Relaxed surfaces of TiMn6O8 (Fm-3m)

Miller indices refer to the conventional cell with roughly a = 8.8 Å. A slab's termination, or an adsorbate's site, needn't be the most stable one. Unless it was free, the lattice is the bulk crystal's, which may come from another functional.

A (100) slab (18 Mn, 24 O and 3 Ti atoms), relaxed in r2SCAN with the first 15 atoms held:
45
Lattice="6.173 0 0 0 6.238 0 0 0 25.8903" pbc="T T F"
Mn 3.021 0 11.741
O 1.629 1.717 11.737
O 4.414 1.717 11.745
Ti 3.021 3.119 11.741
Mn 6.108 3.119 11.741
O 1.629 4.521 11.737
O 4.414 4.521 11.745
O 2.997 3.119 13.717
O 2.978 0 13.927
Mn 1.445 1.559 13.935
Mn 4.532 1.559 13.935
O 6.085 3.119 13.942
Mn 1.445 4.678 13.935
Mn 4.532 4.678 13.935
O 6.067 0 14.153
Mn 3.085 0 7.323
Mn 0.038 3.119 7.332
O 1.342 1.362 7.38
O 4.802 1.366 7.38
O 1.342 4.876 7.38
O 4.802 4.872 7.38
Ti 6.148 0 7.588
O 6.139 0 9.45
Mn 1.535 1.58 9.533
Mn 4.564 1.588 9.525
O 6.132 3.119 9.536
Mn 1.535 4.658 9.533
Mn 4.564 4.65 9.525
O 3.055 0 9.551
O 3.043 3.119 9.76
Mn 2.955 0 16.114
O 1.26 1.403 16.121
O 4.647 1.401 16.113
Mn 6.042 3.119 16.119
O 1.26 4.835 16.121
O 4.647 4.837 16.113
Ti 6.045 0 16.16
O 6.029 0 18.132
Mn 4.363 1.625 18.232
Mn 4.363 4.613 18.232
O 2.928 0 18.267
Mn 1.435 1.633 18.252
O 5.983 3.119 18.254
Mn 1.435 4.605 18.252
O 2.899 3.119 18.5

A (111) slab (36 Mn, 48 O and 6 Ti atoms, net moment 4 μB), relaxed in r2SCAN:
90
Lattice="6.238 0 0 0 10.8045 0 0 0 29.7404" pbc="T T F"
Mn 1.545 6.393 7.638
Mn 0.125 8.965 7.557
Mn 4.715 1.032 7.702
O 4.902 9.999 8.564
O 0.065 1.63 8.684
O 1.635 4.71 8.691
O 3.338 1.83 8.818
O 3.055 7.014 8.823
O 0.048 7.286 8.75
O 1.452 9.892 8.818
O 4.589 4.351 9.016
Mn 1.596 2.774 9.441
Ti 0.188 0.052 9.84
Ti 3.188 5.32 9.76
Mn 4.612 8.067 9.766
Mn 3.129 10.777 9.821
Mn 6.21 5.431 9.915
Mn 4.651 2.696 9.99
Mn 1.503 8.048 10.119
O 4.857 0.951 10.89
O 1.441 0.804 11
O 2.955 3.77 10.992
O 4.471 6.209 11.015
O 6.148 9.269 10.993
O 6.076 3.504 11.077
O 1.666 6.18 11.066
O 3.138 9.057 11.109
Mn 1.529 4.503 12.335
Mn 0.06 1.805 12.365
Mn 4.62 4.481 12.373
Mn 3.123 7.168 12.356
Mn 1.563 9.904 12.401
Mn 4.67 9.921 12.355
O 6.232 0.007 13.623
O 3.11 5.394 13.649
O 1.382 2.792 13.741
O 4.816 2.787 13.738
O 6.212 5.211 13.726
O 1.708 8.198 13.735
O 4.514 8.195 13.74
O 3.114 10.626 13.737
Mn 1.534 6.299 14.834
Mn 1.534 0.904 14.907
Mn 4.66 0.912 14.855
Mn 3.083 3.601 14.87
Ti 6.204 3.601 14.87
Mn 4.66 6.291 14.885
Ti 3.132 9.004 14.87
Mn 6.23 9.004 14.87
O 6.212 1.991 16.015
O 1.382 4.411 15.999
O 4.816 4.416 16.002
O 3.114 7.382 16.003
O 1.708 9.809 16.006
O 4.514 9.812 16.001
O 3.11 1.809 16.091
O 6.232 7.196 16.118
Mn 1.563 8.103 17.339
Mn 3.123 0.035 17.385
Mn 1.529 2.7 17.405
Mn 4.62 2.722 17.368
Mn 0.06 5.398 17.375
Mn 4.67 8.087 17.385
O 3.138 8.951 18.631
O 1.666 1.023 18.674
O 4.471 0.994 18.726
O 2.955 3.432 18.749
O 6.076 3.699 18.663
O 1.441 6.398 18.741
O 6.148 8.739 18.748
O 4.857 6.252 18.851
Mn 1.503 9.96 19.622
Mn 6.21 1.771 19.825
Mn 4.651 4.507 19.75
Ti 0.188 7.151 19.9
Mn 3.129 7.23 19.92
Ti 3.188 1.883 19.981
Mn 4.612 9.94 19.975
Mn 1.596 4.429 20.299
O 4.589 2.852 20.724
O 3.055 0.189 20.917
O 3.338 5.373 20.922
O 1.452 8.115 20.922
O 1.635 2.493 21.049
O 0.048 10.722 20.99
O 0.065 5.573 21.056
O 4.902 8.008 21.176
Mn 4.715 6.171 22.038
Mn 1.545 0.81 22.103
Mn 0.125 9.043 22.183

A (210) slab (36 Mn, 48 O and 6 Ti atoms), relaxed in r2SCAN with the first 30 atoms held:
90
Lattice="8.776 0 0 4.342 9.8527 0 0 0 25.7326" pbc="T T F"
O 10.871 4.892 11.342
O 8.667 9.625 11.258
O 8.701 0.166 11.445
Mn 4.296 4.895 11.352
O 6.497 4.899 11.362
Mn 8.684 4.895 11.352
Mn 6.467 9.822 11.352
Mn 10.855 9.822 11.352
O 8.667 6.962 12.136
O 1.884 1.935 12.333
O 6.708 1.932 12.324
Ti 8.684 1.933 12.328
Mn 6.467 6.86 12.328
Mn 10.855 6.86 12.328
O 4.267 6.757 12.521
O 8.667 3.701 13.212
Mn 2.079 3.898 13.305
Mn 6.467 3.898 13.305
Mn 4.25 8.824 13.305
O 6.437 8.821 13.295
Mn 8.638 8.824 13.305
O 10.839 8.827 13.315
O 4.267 4.094 13.399
O 8.667 1.038 14.09
Mn 2.079 0.936 14.282
Mn 6.467 0.936 14.282
Ti 4.25 5.862 14.282
O 6.226 5.864 14.287
O 11.05 5.86 14.277
O 4.267 0.833 14.475
O 8.976 1.833 7.445
Mn 2.067 2.147 7.518
O 4.075 2.192 7.544
O 6.666 6.994 7.528
Mn 8.761 7.018 7.51
O 10.761 7.057 7.546
Mn 7.285 2.486 7.704
Mn 4.566 7.016 7.663
O 6.216 3.882 8.426
O 4.363 8.818 8.388
Mn 6.449 8.79 8.546
Mn 11.074 8.789 8.528
Ti 4.275 3.707 8.592
O 2.351 3.903 8.562
O 8.651 8.778 8.629
O 4.315 5.627 9.104
Mn 4.386 0.889 9.231
Mn 10.845 5.844 9.225
Mn 8.775 0.797 9.299
O 6.556 0.968 9.292
Mn 6.582 5.793 9.263
O 2.169 0.925 9.426
O 8.689 6.082 9.491
O 4.346 2.98 10.282
Mn 2.049 2.904 10.411
Mn 6.53 2.882 10.443
O 6.705 7.833 10.421
Ti 8.683 7.866 10.406
O 10.654 7.873 10.414
O 8.669 2.84 10.578
O 4.228 7.634 15.147
Mn 4.249 2.859 15.154
Mn 8.61 2.879 15.161
Mn 6.475 7.72 15.165
Mn 10.755 7.809 15.198
O 2.051 2.958 15.271
O 6.431 2.959 15.252
O 8.565 8.1 15.328
O 4.225 4.983 16.099
O 6.266 0.031 16.243
Mn 10.803 4.88 16.337
O 2.281 0.1 16.381
Ti 8.63 9.837 16.415
Mn 6.336 4.893 16.507
O 8.569 4.852 16.488
O 10.676 6.82 17.035
O 4.279 1.788 17.053
O 8.624 1.991 17.069
O 6.381 6.941 17.105
Mn 8.492 6.923 17.1
Mn 6.343 1.967 17.205
Mn 4.044 6.72 17.192
Mn 2.226 2.056 17.275
Mn 5.604 8.854 17.636
Ti 8.613 3.602 17.877
O 8.83 8.798 17.949
Mn 10.823 8.658 18.054
O 1.642 3.727 18.237
O 6.807 3.688 18.252
O 3.93 8.357 18.326

A (311) slab (24 Mn, 32 O and 4 Ti atoms, net moment 1.4 μB), relaxed in r2SCAN with the first 23 atoms held:
60
Lattice="6.238 0 0 -3.119 10.3054 0 0 0 25.0301" pbc="T T F"
O 3.119 9.442 10.905
O 0 9.336 11.087
O 1.402 4.327 11.159
O 4.836 4.327 11.159
Mn 1.559 0.433 11.756
Mn 4.678 0.433 11.756
Ti 0 5.586 11.756
Mn 3.119 5.586 11.756
O 0 1.835 12.424
O -1.402 6.844 12.352
O 1.402 6.844 12.352
O 3.119 1.729 12.606
Mn 1.559 3.226 13.07
Mn 4.678 3.226 13.07
Mn 0 8.378 13.07
O 0 4.722 13.533
O 3.119 4.616 13.715
O -1.402 9.913 13.788
O 1.402 9.913 13.788
Mn 0 0.866 14.384
Ti 3.119 0.866 14.384
Mn -1.559 6.018 14.384
Mn 1.559 6.018 14.384
O 0 1.276 7.514
Mn 3.119 7.703 7.899
Mn 1.534 2.5 8.04
Mn 4.704 2.5 8.04
O 3.119 3.69 8.304
O 0 3.834 8.616
O -1.738 9.066 8.558
O 1.738 9.066 8.558
Ti 0 0.059 8.945
Mn 0 10.175 9.144
Mn 1.593 5.066 9.175
Mn 4.645 5.066 9.175
O 3.119 6.501 9.691
O 1.458 1.24 9.751
O 4.78 1.24 9.751
O 0 6.432 9.958
Mn 0 2.743 10.517
Mn -1.594 7.974 10.503
Mn 1.594 7.974 10.503
O 1.722 2.113 14.964
O 4.516 2.113 14.964
O 0 7.434 14.986
O 3.119 7.452 15.187
Mn -1.539 8.854 15.813
Mn 1.539 8.854 15.813
Mn 3.119 3.695 15.972
O 0 10.244 16.159
O 0 0.158 16.432
O 1.697 5.271 16.364
O 4.541 5.271 16.364
Mn 0 6.331 16.91
Ti 3.119 6.66 16.882
Mn 1.61 1.275 16.969
Mn 4.628 1.275 16.969
O -1.55 7.516 17.445
O 1.55 7.516 17.445
O 3.119 2.34 17.517
